Relaxed crystal structures

SbO2(OH) (P-1), relaxed in r2SCAN+D4:
{"group": "P-1", "cell": {"a": 5.332, "b": 5.455, "c": 4.976, "alpha": 69.06, "beta": 91.39, "gamma": 121.08}, "sites": [["Sb", "2i", 0.3276, 0.6398, 0.0154], ["O", "2i", 0.3293, 0.9052, 0.2192], ["O", "2i", 0.9309, 0.2827, 0.255], ["O", "2i", 0.5838, 0.5249, 0.2362], ["H", "2i", 0.2097, 0.8242, 0.4217]]}

AlSbTeO6 (P312), relaxed in r2SCAN+D4:
{"group": "P312", "cell": {"a": 5.07, "c": 4.619}, "sites": [["Al", "1a", 0, 0, 0], ["Sb", "1c", "1/3", "2/3", 0], ["Te", "1f", "2/3", "1/3", 0.5], ["O", "6l", 0.0184, 0.3229, 0.2275]]}

AlSbO3(SeO3) (P3), relaxed in r2SCAN+D4:
{"group": "P3", "cell": {"a": 5.094, "c": 4.555}, "sites": [["Se", "1a", 0, 0, 0.411], ["Al", "1b", "1/3", "2/3", -0.0467], ["Sb", "1c", "2/3", "1/3", -0.0359], ["O", "3d", 0.3144, 0.996, 0.2247], ["O", "3d", 0.6207, 0.9875, 0.7659]]}

LiSbS2 (Pnma), relaxed in r2SCAN+D4:
{"group": "Pnma", "cell": {"a": 5.978, "b": 3.868, "c": 15.202}, "sites": [["Sb", "4c", 0.2346, 0.25, 0.061], ["Li", "4c", 0.7362, 0.75, 0.1755], ["S", "4c", 0.6334, 0.25, 0.0873], ["S", "4c", 0.1495, 0.75, 0.1678]]}

LiBiCuSbS4 (Pmn21), relaxed in r2SCAN+D4:
{"group": "Pmn2_1", "cell": {"a": 3.871, "b": 6.132, "c": 14.712}, "sites": [["Sb", "2a", 0, 0.9883, 0.063], ["Bi", "2a", 0, 0.4784, 0.4386], ["Li", "2a", 0, 0.5046, 0.6764], ["Cu", "2a", 0, 1.0054, 0.8251], ["S", "2a", 0, 0.3768, 0.0904], ["S", "2a", 0, 0.8841, 0.3979], ["S", "2a", 0, 0.1048, 0.6737], ["S", "2a", 0, 0.6328, 0.826]]}

LiSbS2 (R-3), relaxed in r2SCAN+D4:
{"group": "R-3", "cell": {"a": 13.911, "c": 9.28}, "sites": [["Sb", "18f", 0.4532, 0.8393, 0.9844], ["Li", "18f", 0.077, 0.3186, 0.0066], ["S", "18f", 0.0914, 0.3367, 0.4944], ["S", "18f", 0.4624, 0.8445, 0.4868]]}

LiSbS2 (C2/m), relaxed in r2SCAN+D4:
{"group": "C2/m", "cell": {"a": 15.549, "b": 3.879, "c": 5.873, "beta": 95.29}, "sites": [["Sb", "4i", 0.6888, 0, 0.753], ["Li", "4i", 0.0758, 0, 0.2396], ["S", "4i", 0.6654, 0, 0.3404], ["S", "4i", 0.0834, 0, 0.8032]]}
